Relaxed structures: Sm2ZnIn

In Sm2ZnIn, every In atom was replaced by Al or Ga. Each began in the structure of Sm2ZnIn, and the atoms and the lattice relaxed within its symmetry.

Sm2ZnIn (P4/mmm), spin-polarized, relaxed in PBEsol:
{"group": "P4/mmm", "cell": {"a": 3.646, "c": 7.809}, "sites": [["In", "1d", 0.5, 0.5, 0.5], ["Sm", "2g", 0, 0, 0.2301], ["Zn", "1c", 0.5, 0.5, 0]]}

Sm2ZnIn (P4/mmm), spin-polarized, relaxed in r2SCAN:
{"group": "P4/mmm", "cell": {"a": 3.763, "c": 7.878}, "sites": [["In", "1d", 0.5, 0.5, 0.5], ["Sm", "2g", 0, 0, 0.2304], ["Zn", "1c", 0.5, 0.5, 0]]}

Sm2ZnIn (P4/mmm), spin-polarized, relaxed in HSE06 (doubtful: the cells may be in different spin or electronic states, so their differences needn't come from the stated change):
{"group": "P4/mmm", "cell": {"a": 3.877, "c": 8.08}, "sites": [["In", "1d", 0.5, 0.5, 0.5], ["Sm", "2g", 0, 0, 0.2371], ["Zn", "1c", 0.5, 0.5, 0]]}

Sm2ZnAl (P4/mmm), spin-polarized, relaxed in HSE06:
{"group": "P4/mmm", "cell": {"a": 3.62, "c": 7.576}, "sites": [["Al", "1d", 0.5, 0.5, 0.5], ["Sm", "2g", 0, 0, 0.2461], ["Zn", "1c", 0.5, 0.5, 0]]}

Sm2ZnGa (P4/mmm), spin-polarized, relaxed in HSE06:
{"group": "P4/mmm", "cell": {"a": 3.629, "c": 7.464}, "sites": [["Ga", "1d", 0.5, 0.5, 0.5], ["Sm", "2g", 0, 0, 0.2502], ["Zn", "1c", 0.5, 0.5, 0]]}

Sm2ZnAl (P4/mmm), held on the lattice of Sm2ZnIn, spin-polarized, relaxed in PBEsol:
{"group": "P4/mmm", "cell": {"a": 3.646, "c": 7.809}, "sites": [["Al", "1d", 0.5, 0.5, 0.5], ["Sm", "2g", 0, 0, 0.2448], ["Zn", "1c", 0.5, 0.5, 0]]}

Sm2ZnAl (P4/mmm), held on the lattice of Sm2ZnIn, spin-polarized, relaxed in r2SCAN:
{"group": "P4/mmm", "cell": {"a": 3.763, "c": 7.877}, "sites": [["Al", "1d", 0.5, 0.5, 0.5], ["Sm", "2g", 0, 0, 0.244], ["Zn", "1c", 0.5, 0.5, 0]]}

Sm2ZnAl (P4/mmm), held on the lattice of Sm2ZnIn, spin-polarized, relaxed in HSE06:
{"group": "P4/mmm", "cell": {"a": 3.876, "c": 8.088}, "sites": [["Al", "1d", 0.5, 0.5, 0.5], ["Sm", "2g", 0, 0, 0.2493], ["Zn", "1c", 0.5, 0.5, 0]]}
